Relaxed structures from a DFT study of the intrinsic stacking fault on (111) in a random zinc-blende Zn0.5Cd0.5Se alloy

They can include metastable forms and reference structures, such as a clean host or a free molecule. Learned potentials proposed many of the starting structures, and made any amorphous part.

The alloy (36 Cd, 72 Se and 36 Zn atoms), relaxed in r2SCAN:
144
Lattice="12.5066 -7.2207 0 0 14.4414 0 2.0844 1.2035 20.4357" pbc="T T T"
Cd 10.366 8.478 0.35
Cd 8.329 -2.46 0.411
Zn 2.137 1.235 0.435
Cd 6.178 1.199 0.434
Cd 10.528 1.177 0.435
Zn 0.091 4.774 0.363
Zn 4.118 4.802 0.415
Cd 8.238 4.896 0.351
Zn 2.151 8.388 0.462
Zn 6.187 8.396 0.471
Zn 4.167 12.025 0.452
Cd 0.132 12.043 0.57
Se 12.494 -2.439 2.818
Se 2.214 1.131 2.922
Se 4.297 4.7 2.891
Se 2.008 8.488 2.907
Se 4.193 12.139 2.916
Se 8.239 4.855 2.98
Se 6.327 8.332 2.951
Se 10.261 8.501 2.979
Se 8.185 -2.482 3.058
Se 6.198 1.084 3.085
Se 10.547 1.284 3.072
Se 12.646 4.789 3.217
Cd 2.144 5.992 3.748
Cd 12.529 -4.88 3.796
Zn 4.202 2.365 3.756
Zn 6.244 5.991 3.778
Zn 8.264 9.622 3.85
Cd 4.19 9.651 3.813
Zn 2.204 13.246 3.829
Zn 6.202 -1.262 3.868
Cd 10.381 -1.234 3.875
Cd 8.321 2.408 3.932
Zn 12.572 2.395 3.91
Cd 10.395 6.042 3.91
Se 4.189 2.441 6.211
Se 6.361 5.989 6.252
Se 8.401 9.709 6.324
Se 2.253 13.15 6.302
Se 12.379 -4.868 6.438
Se 6.225 -1.376 6.35
Se 12.523 2.229 6.387
Se 2.101 6.134 6.391
Se 10.237 -1.146 6.518
Se 10.313 6.126 6.55
Se 4.069 9.646 6.462
Se 8.441 2.502 6.567
Cd 12.524 4.776 7.144
Zn 8.262 -2.448 7.242
Cd 6.246 1.133 7.242
Cd 2.107 1.182 7.212
Zn 10.429 1.207 7.235
Cd 12.47 -2.358 7.281
Cd 4.221 4.85 7.298
Zn 8.312 4.878 7.255
Zn 2.097 8.417 7.278
Cd 6.283 8.432 7.274
Zn 10.331 8.494 7.257
Zn 4.2 11.965 7.256
Se 8.176 -2.501 9.728
Se 10.405 1.2 9.681
Se 8.163 4.921 9.721
Se 10.298 8.617 9.726
Se 4.243 11.891 9.744
Se 2.198 1.308 9.84
Se 12.5 4.851 9.78
Se 2.287 8.338 9.76
Se 12.69 -2.264 9.905
Se 6.058 1.063 9.896
Se 4.251 4.818 9.947
Se 6.294 8.407 9.925
Zn 6.195 -1.312 10.605
Cd 10.346 -1.264 10.615
Cd 12.596 2.347 10.587
Cd 8.235 2.414 10.552
Cd 10.346 6.12 10.615
Zn 4.249 9.57 10.63
Cd 12.509 -4.758 10.728
Zn 4.174 2.458 10.707
Zn 2.237 6.041 10.694
Zn 6.241 6.074 10.718
Zn 8.286 9.652 10.693
Cd 2.165 13.252 10.672
Se 6.203 -1.406 13.069
Se 4.292 9.523 13.115
Se 8.286 2.399 13.186
Se 12.486 2.376 13.209
Se 4.041 2.504 13.158
Se 2.254 5.996 13.165
Se 6.341 6.164 13.184
Se 8.395 9.63 13.188
Se 10.382 -1.392 13.254
Se 10.417 6.217 13.268
Se 1.909 13.327 13.298
Se 12.525 -4.751 13.375
Zn 6.299 10.722 13.926
Cd 4.173 0.01 14.016
Zn 4.257 7.196 13.998
Cd 2.166 10.803 14.027
Zn 10.422 -3.682 14.103
Cd 8.26 -0.072 14.1
Cd 12.533 -0.104 14.062
Zn 2.08 3.689 14.062
Cd 6.193 3.69 14.122
Cd 10.386 3.702 14.094
Zn 8.358 7.307 14.053
Zn 12.444 7.342 14.115
Se 6.29 10.77 16.388
Se 2.098 3.815 16.545
Se 4.208 7.065 16.479
Se 8.443 7.136 16.531
Se 10.524 -3.66 16.575
Se 4.303 0.116 16.647
Se 12.412 7.331 16.572
Se 12.319 -0.05 16.694
Se 8.275 0.122 16.743
Se 10.25 3.549 16.731
Se 2.093 10.808 16.65
Se 6.21 3.627 16.77
Zn 12.507 -2.398 17.404
Cd 2.093 1.323 17.449
Cd 12.434 4.844 17.446
Zn 10.371 8.446 17.372
Cd 8.355 -2.426 17.465
Zn 10.343 1.208 17.491
Zn 4.167 4.812 17.492
Zn 8.266 4.823 17.451
Cd 2.08 8.299 17.452
Cd 6.29 8.359 17.484
Cd 4.257 12.057 17.477
Zn 6.258 1.279 17.552
Se 10.251 8.562 19.838
Se 12.646 -2.298 19.865
Se 10.427 1.221 19.94
Se 8.165 4.873 19.907
Se 6.124 1.107 20.004
Se 4.197 4.79 20.003
Se 2.201 1.287 20.096
Se 12.542 4.888 20.07
Se 2.286 8.331 20.084
Se 4.319 11.922 20.114
Se 8.199 11.935 20.11
Se 6.251 8.383 20.152

The alloy (36 Cd, 72 Se and 36 Zn atoms), relaxed in r2SCAN:
144
Lattice="12.5066 -7.2207 0 0 14.4414 0 -2.0844 1.2035 20.4317" pbc="T T T"
Zn 0.086 4.782 0.316
Cd 10.353 -5.954 0.386
Cd 6.161 1.213 0.421
Cd 10.525 1.192 0.389
Zn 4.116 4.796 0.423
Zn 6.179 8.389 0.441
Cd 8.319 -2.454 0.472
Zn 2.151 1.238 0.459
Cd 8.217 4.91 0.453
Zn 2.141 8.389 0.49
Cd 0.141 12.05 0.481
Zn 4.155 12.032 0.46
Se -0.018 4.794 2.758
Se 4.169 -2.279 2.924
Se 4.29 4.69 2.903
Se 6.308 8.322 2.912
Se 1.993 8.495 2.943
Se 2.244 1.132 2.954
Se 10.551 1.315 3.023
Se 10.247 8.506 3.022
Se 8.164 -2.465 3.128
Se 6.171 1.116 3.067
Se 8.204 4.875 3.092
Se 0.156 12.018 3.118
Cd 0.043 2.362 3.732
Cd 2.127 5.975 3.73
Cd 10.406 -1.198 3.818
Zn 6.174 6.028 3.838
Cd 4.201 9.667 3.78
Zn 2.162 -1.203 3.858
Zn 6.159 -1.207 3.876
Zn 4.207 2.384 3.851
Cd 8.323 2.372 3.922
Cd 10.45 6.021 3.887
Zn 8.208 9.602 3.856
Zn 0.038 9.675 3.891
Se 4.283 2.5 6.34
Se 6.12 6.126 6.327
Se 8.188 9.562 6.323
Se 2.094 13.087 6.345
Se 6.062 -1.143 6.356
Se 10.455 -1.093 6.45
Se 0.046 2.424 6.358
Se 2.205 5.986 6.368
Se -0.082 9.646 6.368
Se 4.256 9.726 6.424
Se 10.562 5.907 6.515
Se 8.348 2.23 6.556
Cd 10.402 -6.007 7.235
Cd 8.265 -2.367 7.21
Zn 6.208 1.18 7.176
Zn 4.191 4.841 7.196
Cd 8.257 4.801 7.184
Zn 6.184 8.453 7.225
Zn 4.129 12.031 7.249
Cd 2.16 1.142 7.263
Zn 10.478 1.202 7.299
Cd 2.109 8.458 7.288
Zn 0.078 11.942 7.257
Cd 0.058 4.845 7.37
Se 6.189 1.17 9.629
Se 4.028 4.891 9.674
Se 6.153 8.579 9.699
Se 0.108 11.87 9.749
Se 4.034 11.945 9.73
Se 8.518 -2.274 9.85
Se 10.644 1.121 9.778
Se 8.3 4.849 9.814
Se 10.525 -5.907 9.864
Se 1.905 1.056 9.909
Se 2.135 8.402 9.937
Se 0.091 4.814 10.003
Cd 8.392 2.316 10.526
Cd 6.201 -1.27 10.629
Cd 4.072 2.411 10.581
Cd 10.512 6.014 10.629
Zn 2.049 13.122 10.614
Cd 8.329 -4.75 10.737
Zn 10.562 -1.186 10.689
Zn 0.008 2.444 10.718
Zn 2.109 6.058 10.698
Cd 6.159 6.111 10.662
Zn 0.097 9.563 10.664
Zn 4.144 9.642 10.662
Se 0.127 9.519 13.138
Se 2.038 13.028 13.076
Se 10.584 -1.23 13.162
Se 4.124 2.397 13.204
Se 8.31 2.361 13.165
Se -0.123 2.494 13.172
Se 2.19 6.157 13.172
Se 4.239 9.623 13.17
Se 6.222 -1.396 13.262
Se 10.248 6.1 13.268
Se 6.248 6.212 13.3
Se 8.355 -4.749 13.379
Zn 2.147 10.713 13.924
Cd 10.483 3.578 14.007
Zn 0.096 7.18 13.982
Cd -0.002 14.436 14.018
Zn 10.421 -3.534 14.063
Cd 4.095 -0.081 14.1
Cd 8.368 -0.098 14.073
Cd 2.026 3.691 14.127
Cd 6.236 3.688 14.101
Zn 4.189 7.31 14.064
Zn 8.291 7.34 14.108
Zn 6.251 10.754 14.111
Se 2.139 10.762 16.387
Se 10.434 -3.398 16.546
Se 0.045 7.057 16.465
Se 4.277 7.141 16.541
Se 6.352 -3.665 16.583
Se 0.129 0.11 16.649
Se 10.417 3.597 16.634
Se 8.255 7.338 16.568
Se 8.152 -0.048 16.702
Se 4.107 0.119 16.743
Se 6.083 3.541 16.737
Se 2.05 3.628 16.775
Zn 8.33 -2.399 17.41
Cd 10.43 1.088 17.426
Cd 8.253 4.856 17.448
Zn 6.213 8.439 17.382
Cd 10.436 -5.884 17.455
Zn 6.172 1.2 17.502
Zn 2.087 1.275 17.543
Zn 0.004 4.808 17.489
Zn 4.107 4.828 17.455
Cd 2.115 8.354 17.488
Cd 0.093 12.041 17.452
Cd 4.19 12.019 17.482
Se 8.453 -2.294 19.872
Se 4.006 4.89 19.913
Se 6.087 8.55 19.85
Se 1.948 1.106 19.995
Se 6.244 1.214 19.951
Se 0.031 4.788 19.998
Se -1.97 1.321 20.103
Se 8.338 4.915 20.072
Se -1.882 8.345 20.059
Se 0.162 11.908 20.091
Se 4.029 11.944 20.127
Se 2.064 8.378 20.155

The alloy (36 Cd, 72 Se and 36 Zn atoms), relaxed in r2SCAN:
144
Lattice="12.5066 -7.2207 0 0 14.4414 0 0 -2.4069 20.4341" pbc="T T T"
Zn 0.094 4.785 0.317
Cd 10.362 -5.948 0.421
Cd 8.331 -2.457 0.439
Zn 2.139 1.249 0.416
Cd 6.171 1.203 0.384
Zn 4.114 4.807 0.442
Cd 8.229 4.904 0.351
Zn 6.189 8.394 0.447
Zn 4.174 -2.418 0.488
Cd 10.523 1.175 0.489
Zn 2.156 8.38 0.459
Cd 0.133 12.048 0.512
Se 0.001 4.796 2.762
Se 2.23 1.163 2.896
Se 4.286 4.714 2.929
Se 6.322 8.332 2.919
Se 2.022 8.467 2.903
Se 4.208 -2.294 2.962
Se 6.192 1.109 3.028
Se 8.216 4.88 2.98
Se 10.262 -5.915 3.06
Se 8.186 -2.473 3.09
Se 10.544 1.285 3.133
Se 0.147 12.018 3.152
Zn 2.183 -1.158 3.775
Cd 0.06 2.384 3.785
Zn 4.218 2.366 3.778
Cd 2.114 5.982 3.801
Zn 6.23 6.022 3.807
Cd 4.196 9.636 3.817
Zn 8.209 -4.82 3.882
Cd 10.418 -1.265 3.879
Zn 6.223 -1.196 3.88
Cd 8.289 2.43 3.913
Cd 10.408 6.02 3.879
Zn 0.103 9.645 3.873
Se 2.147 -1.16 6.23
Se 4.292 2.39 6.248
Se 6.321 6.107 6.293
Se 0.165 9.516 6.337
Se 8.125 -4.761 6.36
Se 6.358 -1.113 6.362
Se 0.032 2.525 6.421
Se 10.434 -1.395 6.522
Se 8.23 2.514 6.549
Se 1.98 6.023 6.453
Se 10.294 5.964 6.511
Se 4.147 9.462 6.466
Cd 10.35 -5.931 7.241
Zn 8.29 -2.431 7.174
Zn 6.233 1.232 7.203
Cd 10.428 1.173 7.187
Zn 6.204 8.378 7.243
Cd 0.052 12.011 7.198
Cd 4.215 -2.443 7.259
Cd 2.16 1.245 7.311
Zn 0.033 4.794 7.328
Cd 4.21 4.836 7.265
Zn 8.23 4.881 7.267
Zn 2.112 8.332 7.287
Se 8.271 -2.436 9.627
Se 6.073 1.279 9.679
Se 8.202 4.989 9.734
Se 6.109 8.317 9.728
Se 10.407 1.236 9.817
Se 0.202 4.724 9.797
Se 2.156 8.266 9.769
Se 0.117 12.134 9.835
Se 10.592 -5.866 9.876
Se 3.977 -2.549 9.903
Se 4.21 4.789 9.92
Se 2.164 1.202 9.956
Cd 8.261 -4.876 10.632
Cd 10.466 -1.291 10.55
Cd 6.147 -1.202 10.577
Cd 8.235 2.491 10.615
Zn 4.121 9.51 10.594
Zn 2.086 -1.159 10.71
Zn 0.142 2.418 10.695
Zn 4.165 2.45 10.702
Zn 2.171 5.948 10.653
Zn 6.199 6.033 10.7
Cd 10.421 6.077 10.702
Cd 0.08 9.642 10.682
Se 2.211 5.907 13.131
Se 4.122 9.422 13.064
Se 6.207 -1.215 13.201
Se 10.39 -1.248 13.184
Se 1.955 -1.115 13.162
Se 0.167 2.374 13.165
Se 4.262 2.547 13.172
Se 6.308 6.015 13.192
Se 8.3 -5.004 13.264
Se 12.33 2.492 13.305
Se 8.327 2.6 13.268
Se 10.438 6.076 13.358
Zn 4.217 7.113 13.933
Zn 2.176 3.574 13.991
Cd 0.066 7.181 14.013
Cd 2.091 10.832 14.019
Zn 12.497 -7.153 14.061
Cd 6.174 -3.69 14.106
Cd 10.454 -3.716 14.067
Cd 4.107 0.077 14.118
Cd 8.312 0.088 14.103
Zn 6.273 3.692 14.055
Zn 10.356 3.73 14.108
Zn 8.34 7.142 14.099
Se 4.213 7.162 16.394
Se 0.013 0.207 16.542
Se 2.122 3.457 16.471
Se 6.364 3.53 16.532
Se 10.329 3.718 16.569
Se 0.008 7.206 16.64
Se 8.439 7.171 16.573
Se 10.239 -3.662 16.698
Se 6.196 -3.486 16.748
Se 8.164 -0.062 16.738
Se 2.21 10.946 16.65
Se 4.128 0.013 16.766
Zn 10.419 -6.014 17.408
Cd 12.503 -2.519 17.444
Zn 6.178 1.219 17.447
Zn 8.296 4.838 17.376
Zn 8.268 -2.404 17.497
Zn 4.17 -2.339 17.548
Zn 2.089 1.204 17.479
Cd 10.348 1.231 17.452
Cd 4.205 4.745 17.477
Cd 2.177 8.444 17.478
Cd 6.276 8.41 17.474
Cd 0 12.162 17.451
Se 8.184 4.961 19.843
Se 10.554 -5.913 19.87
Se 8.352 -2.392 19.947
Se 6.072 1.277 19.903
Se 4.03 -2.515 19.999
Se 2.12 1.19 19.986
Se 0.103 -2.301 20.099
Se 10.443 1.266 20.078
Se 0.192 4.74 20.076
Se 4.168 4.767 20.144
Se 2.251 8.307 20.117
Se 6.12 8.332 20.119

The alloy (36 Cd, 72 Se and 36 Zn atoms), relaxed in r2SCAN:
144
Lattice="12.5066 -7.2207 0 0 14.4414 0 -2.0844 1.2035 20.4331" pbc="T T T"
Zn 0.088 4.781 0.313
Cd 10.355 -5.959 0.363
Cd 8.342 -2.468 0.446
Zn 2.149 1.233 0.439
Cd 6.17 1.195 0.427
Cd 10.534 1.191 0.446
Zn 4.111 4.795 0.433
Cd 8.23 4.89 0.383
Zn 4.175 -2.408 0.474
Zn 2.153 8.39 0.458
Zn 6.183 8.378 0.465
Cd 0.141 12.045 0.51
Se -0.022 4.779 2.757
Se 4.21 -2.271 2.943
Se 2.239 1.123 2.929
Se 4.273 4.696 2.917
Se 6.31 8.302 2.94
Se 2.02 8.488 2.903
Se 8.218 4.84 3.015
Se 10.244 8.498 2.996
Se 8.222 -2.497 3.096
Se 6.179 1.085 3.076
Se 10.57 1.318 3.084
Se 0.142 12.01 3.15
Cd 0.037 2.338 3.72
Cd 2.102 5.985 3.738
Zn 2.171 -1.209 3.826
Zn 4.203 2.37 3.809
Zn 6.217 5.979 3.814
Cd 4.201 9.669 3.778
Zn 6.251 -1.245 3.881
Cd 10.422 -1.207 3.853
Cd 8.31 2.374 3.925
Cd 10.416 6.019 3.87
Zn 8.221 9.588 3.864
Zn 0.101 9.653 3.904
Se -0.015 2.408 6.345
Se 4.249 2.47 6.28
Se 6.287 5.945 6.297
Se 8.177 9.543 6.335
Se 2.109 13.105 6.296
Se 6.421 -1.315 6.362
Se 1.961 6.121 6.375
Se 0.161 9.582 6.379
Se 4.17 9.765 6.422
Se 10.468 -1.057 6.489
Se 10.295 6.052 6.497
Se 8.238 2.295 6.56
Cd 10.329 -3.601 7.237
Cd 4.241 -0.04 7.172
Zn 6.247 3.618 7.161
Zn 8.238 7.21 7.157
Cd 4.175 7.259 7.25
Zn 6.236 10.804 7.21
Zn 8.364 -0.069 7.269
Cd 10.468 3.535 7.278
Cd 2.092 3.66 7.28
Zn 0.012 7.286 7.298
Zn 2.117 10.822 7.264
Cd 0.035 14.409 7.305
Se 6.22 3.631 9.624
Se 8.315 7.245 9.615
Se 8.46 -0.167 9.736
Se 6.108 10.689 9.676
Se 4.052 -0.081 9.811
Se 0.007 7.259 9.79
Se 2.079 10.835 9.77
Se 10.513 -3.545 9.879
Se 0.167 0.136 9.944
Se 10.63 3.55 9.914
Se 1.946 3.78 9.918
Se 3.991 7.312 9.889
Cd 8.354 2.354 10.535
Cd 6.238 -1.302 10.631
Zn 10.529 -1.196 10.635
Cd 4.093 2.425 10.624
Cd 10.454 6.09 10.631
Cd 8.322 -4.782 10.701
Zn 0.001 2.501 10.703
Zn 2.006 6.119 10.699
Cd 6.198 6.073 10.659
Zn 0.128 9.571 10.661
Zn 4.093 9.651 10.655
Zn 2.077 13.162 10.651
Se 10.585 -1.222 13.122
Se 0.158 9.514 13.139
Se 2.043 13.032 13.111
Se 4.118 2.391 13.245
Se 8.292 2.392 13.174
Se -0.139 2.51 13.159
Se 2.148 6.175 13.173
Se 4.227 9.632 13.168
Se 8.35 -4.748 13.349
Se 6.246 -1.398 13.265
Se 10.219 6.13 13.268
Se 6.248 6.206 13.298
Zn 10.407 -3.52 14.045
Cd -0.012 0.009 14.002
Cd 10.501 3.592 13.952
Zn 0.073 7.188 14.005
Zn 4.175 7.31 14.037
Zn 2.153 10.717 13.958
Cd 4.116 -0.094 14.117
Cd 8.384 -0.076 14.057
Cd 2.011 3.702 14.116
Cd 6.22 3.696 14.141
Zn 8.27 7.354 14.125
Zn 6.251 10.752 14.098
Se 2.136 10.766 16.413
Se 10.43 -3.396 16.528
Se 0.026 7.064 16.479
Se 4.271 7.134 16.521
Se 6.35 -3.665 16.571
Se 0.126 0.119 16.636
Se 10.432 3.604 16.593
Se 8.245 7.343 16.577
Se 8.152 -0.04 16.689
Se 4.115 0.116 16.76
Se 6.082 3.548 16.768
Se 2.04 3.629 16.766
Cd 10.434 -5.881 17.447
Zn 8.331 -2.396 17.388
Cd 10.414 1.11 17.435
Cd 8.277 4.849 17.434
Zn 6.196 8.442 17.375
Zn 6.18 1.202 17.515
Zn 2.087 1.275 17.537
Zn -0.004 4.81 17.485
Zn 4.091 4.828 17.458
Cd 2.117 8.345 17.482
Cd 4.195 12.015 17.495
Cd 0.085 12.057 17.461
Se 8.47 -2.303 19.847
Se 6.081 8.55 19.841
Se 3.991 4.874 19.916
Se 1.953 1.101 19.991
Se 6.265 1.213 19.965
Se 0.031 4.786 19.994
Se -1.969 1.307 20.095
Se 8.364 4.894 20.059
Se -1.885 8.348 20.065
Se 2.076 8.37 20.15
Se 0.17 11.921 20.1
Se 4.04 11.932 20.14

The alloy (36 Cd, 72 Se and 36 Zn atoms), relaxed in r2SCAN:
144
Lattice="12.5066 -7.2207 0 0 14.4414 0 0 -2.4069 20.435" pbc="T T T"
Zn 0.086 4.786 0.319
Cd 10.354 -5.951 0.359
Zn 2.148 1.235 0.429
Cd 6.173 1.194 0.412
Zn 4.112 4.799 0.414
Cd 8.224 4.894 0.364
Cd 8.347 -2.463 0.466
Zn 4.178 -2.409 0.476
Cd 10.536 1.19 0.472
Zn 2.155 8.391 0.465
Zn 6.186 8.382 0.465
Cd 0.139 12.044 0.517
Se 12.477 -2.426 2.764
Se 4.209 -2.282 2.943
Se 2.244 1.126 2.915
Se 4.279 4.694 2.895
Se 6.312 8.3 2.942
Se 2.017 8.487 2.911
Se 10.246 -5.926 2.991
Se 8.219 4.848 2.993
Se 8.221 -2.5 3.121
Se 6.178 1.075 3.058
Se 10.567 1.315 3.114
Se 0.144 12.015 3.159
Cd 0.048 2.348 3.703
Cd 2.115 5.977 3.73
Zn 2.179 -1.2 3.818
Zn 4.213 2.37 3.787
Zn 6.217 5.972 3.802
Cd 10.41 6.035 3.845
Cd 4.201 9.658 3.792
Zn 8.22 -4.862 3.886
Zn 6.239 -1.247 3.885
Cd 10.418 -1.209 3.902
Cd 8.291 2.387 3.905
Zn 0.104 9.659 3.92
Se 2.13 -1.306 6.287
Se 0.005 2.427 6.326
Se 4.259 2.48 6.255
Se 6.276 5.929 6.284
Se 8.169 -4.922 6.363
Se 6.386 -1.303 6.363
Se 1.989 6.098 6.365
Se 0.167 9.6 6.398
Se 4.174 9.744 6.436
Se 10.45 -1.057 6.546
Se 8.188 2.333 6.537
Se 10.272 6.085 6.469
Zn 6.235 -3.63 7.205
Cd 10.337 -3.633 7.241
Cd 0.025 -0.025 7.25
Cd 4.234 0.009 7.221
Zn 8.317 -0.019 7.235
Zn 6.206 3.637 7.223
Cd 10.434 3.559 7.201
Zn 8.199 7.174 7.196
Zn 2.143 10.862 7.25
Cd 2.121 3.64 7.297
Cd 4.19 7.233 7.28
Zn 0.049 7.278 7.266
Se 6.14 -3.697 9.674
Se 8.312 -0.021 9.685
Se 6.05 3.706 9.716
Se 8.154 7.067 9.67
Se 0.211 7.175 9.736
Se 2.241 10.979 9.745
Se 10.444 3.607 9.822
Se 10.543 -3.784 9.88
Se 0.107 0.072 9.885
Se 4.032 0.171 9.867
Se 2.086 3.637 9.937
Se 4.16 7.212 9.928
Cd 8.273 -4.922 10.634
Cd 6.151 -1.224 10.594
Cd 10.495 -1.229 10.556
Cd 8.217 2.458 10.617
Zn 4.15 9.607 10.584
Zn 2.095 -1.135 10.657
Zn 0.107 2.387 10.718
Zn 4.13 2.5 10.694
Zn 2.157 5.983 10.687
Zn 6.183 5.992 10.679
Cd 10.4 6.084 10.693
Cd 0.124 9.658 10.66
Se 1.953 -1.116 13.122
Se 4.128 9.455 13.06
Se 6.199 -1.231 13.217
Se 10.401 -1.204 13.193
Se 0.166 2.371 13.186
Se 4.254 2.563 13.168
Se 2.214 5.918 13.162
Se 6.312 6.001 13.179
Se 8.307 -5.011 13.268
Se 12.341 2.507 13.284
Se 8.318 2.594 13.27
Se 10.434 6.09 13.349
Zn 4.233 7.132 13.917
Cd 10.451 -3.686 14.045
Zn 2.173 3.58 14.007
Cd 0.078 7.211 14.034
Cd 2.096 10.848 14.025
Zn 12.502 -7.159 14.058
Cd 6.187 -3.699 14.132
Cd 4.095 0.082 14.095
Cd 8.299 0.086 14.113
Zn 6.268 3.688 14.063
Zn 10.355 3.735 14.08
Zn 8.334 7.137 14.104
Se 4.228 7.17 16.385
Se 0.015 0.198 16.538
Se 2.122 3.454 16.484
Se 6.357 3.523 16.535
Se 10.329 3.721 16.547
Se 8.438 7.165 16.574
Se 10.238 -3.655 16.683
Se 8.164 -0.069 16.747
Se 0.012 7.212 16.656
Se 2.214 10.948 16.651
Se 6.203 -3.494 16.77
Se 4.125 0.014 16.75
Zn 10.421 -6.008 17.387
Cd 12.5 -2.52 17.443
Zn 6.176 1.209 17.447
Cd 10.344 1.241 17.444
Zn 8.293 4.828 17.368
Zn 8.274 -2.408 17.517
Zn 4.175 -2.332 17.54
Zn 2.086 1.196 17.484
Cd 4.205 4.756 17.476
Cd 2.19 8.445 17.473
Cd 6.284 8.402 17.5
Cd 0 12.153 17.451
Se 10.554 -5.905 19.848
Se 8.169 4.945 19.835
Se 6.073 1.261 19.903
Se 4.037 -2.51 19.99
Se 8.358 -2.396 19.969
Se 2.112 1.179 19.992
Se 0.111 -2.307 20.098
Se 10.445 1.28 20.069
Se 0.199 4.741 20.075
Se 4.163 4.769 20.146
Se 2.257 8.312 20.111
Se 6.131 8.326 20.145

The alloy (36 Cd, 72 Se and 36 Zn atoms), relaxed in r2SCAN:
144
Lattice="12.5066 -7.2207 0 0 14.4414 0 2.0844 1.2035 20.4301" pbc="T T T"
Zn 0.083 4.785 0.32
Cd 8.343 -2.465 0.447
Zn 2.148 1.235 0.438
Cd 6.171 1.193 0.419
Zn 4.114 4.797 0.423
Cd 8.223 4.89 0.371
Cd 10.352 8.481 0.367
Cd 10.532 1.19 0.469
Zn 2.152 8.397 0.471
Zn 6.18 8.379 0.453
Cd 0.133 12.047 0.541
Zn 4.174 12.033 0.473
Se 12.475 -2.42 2.764
Se 2.244 1.13 2.928
Se 4.283 4.695 2.905
Se 6.312 8.292 2.928
Se 2.024 8.506 2.918
Se 4.208 12.161 2.939
Se 8.212 4.834 3.001
Se 10.249 8.512 2.999
Se 8.223 -2.499 3.1
Se 6.184 1.074 3.064
Se 10.566 1.323 3.112
Se 12.647 4.807 3.185
Cd 12.553 -4.862 3.713
Cd 2.116 5.99 3.711
Zn 4.22 2.368 3.794
Zn 6.223 5.975 3.816
Cd 4.222 9.664 3.796
Zn 2.19 13.245 3.837
Zn 6.242 -1.255 3.871
Cd 10.411 -1.202 3.891
Cd 8.294 2.379 3.938
Zn 12.606 2.442 3.925
Cd 10.389 6.031 3.862
Zn 8.21 9.582 3.859
Se 12.497 -4.773 6.338
Se 6.393 -1.324 6.347
Se 4.275 2.472 6.262
Se 6.289 5.943 6.301
Se 1.988 6.123 6.346
Se 8.146 9.529 6.33
Se 2.16 13.131 6.309
Se 12.666 2.373 6.404
Se 4.224 9.754 6.44
Se 10.432 -1.05 6.534
Se 10.228 6.076 6.488
Se 8.19 2.316 6.572
Cd 10.293 -3.623 7.21
Cd 4.277 0.003 7.247
Zn 6.214 3.65 7.229
Cd 10.435 3.555 7.236
Cd 2.133 3.661 7.249
Zn 8.189 7.23 7.235
Cd 12.516 7.184 7.17
Zn 2.166 10.825 7.216
Zn 8.294 -0.049 7.256
Zn 12.538 0.041 7.261
Cd 4.19 7.245 7.27
Zn 6.268 10.826 7.277
Se 8.209 -0.111 9.716
Se 12.649 -0.144 9.728
Se 6.096 3.782 9.72
Se 8.125 7.309 9.725
Se 2.292 10.786 9.697
Se 10.261 -3.783 9.841
Se 12.538 7.221 9.791
Se 6.251 10.826 9.774
Se 4.335 0.141 9.899
Se 10.428 3.595 9.862
Se 2.191 3.689 9.881
Se 4.169 7.247 9.915
Zn 6.246 -1.275 10.619
Cd 10.407 -1.269 10.611
Cd 8.189 2.393 10.552
Cd 12.628 2.353 10.602
Cd 10.312 6.112 10.643
Zn 4.261 9.608 10.619
Cd 12.532 -4.779 10.75
Zn 4.197 2.512 10.661
Zn 2.174 6.017 10.677
Zn 6.203 6.082 10.656
Zn 8.223 9.6 10.684
Cd 2.182 13.245 10.678
Se 6.217 -1.406 13.082
Se 4.045 2.514 13.123
Se 6.333 6.157 13.137
Se 4.308 9.53 13.11
Se 8.258 2.378 13.189
Se 12.506 2.387 13.226
Se 2.237 5.987 13.151
Se 8.374 9.607 13.185
Se 10.408 -1.389 13.254
Se 10.403 6.216 13.293
Se 1.908 13.329 13.301
Se 12.531 -4.748 13.39
Zn 6.305 10.723 13.943
Cd 4.18 0.022 13.994
Zn 4.253 7.19 13.963
Cd 2.189 10.811 14.04
Zn 10.411 -3.688 14.081
Cd 8.28 -0.086 14.114
Cd 12.543 -0.091 14.082
Zn 2.088 3.688 14.061
Cd 6.183 3.697 14.118
Cd 10.371 3.684 14.07
Zn 8.335 7.293 14.06
Zn 12.441 7.339 14.118
Se 6.296 10.774 16.402
Se 2.101 3.814 16.54
Se 4.203 7.063 16.452
Se 8.432 7.133 16.533
Se 10.515 -3.665 16.561
Se 4.299 0.125 16.63
Se 12.414 7.33 16.576
Se 12.325 -0.047 16.708
Se 10.245 3.54 16.719
Se 2.1 10.821 16.659
Se 8.285 0.117 16.755
Se 6.21 3.629 16.762
Zn 12.499 -2.407 17.389
Zn 8.268 4.819 17.446
Cd 12.422 4.838 17.441
Cd 2.09 8.309 17.443
Zn 10.369 8.442 17.364
Cd 8.362 -2.428 17.487
Zn 10.35 1.209 17.509
Cd 2.092 1.327 17.453
Zn 6.258 1.276 17.535
Zn 4.169 4.815 17.483
Cd 6.276 8.355 17.476
Cd 4.266 12.073 17.477
Se 12.638 -2.306 19.848
Se 10.25 8.551 19.832
Se 8.158 4.87 19.902
Se 6.12 1.101 19.987
Se 10.438 1.217 19.96
Se 4.196 4.791 19.992
Se 2.198 1.302 20.101
Se 12.53 4.891 20.068
Se 2.283 8.351 20.076
Se 6.238 8.375 20.144
Se 4.332 11.929 20.113
Se 8.208 11.935 20.133
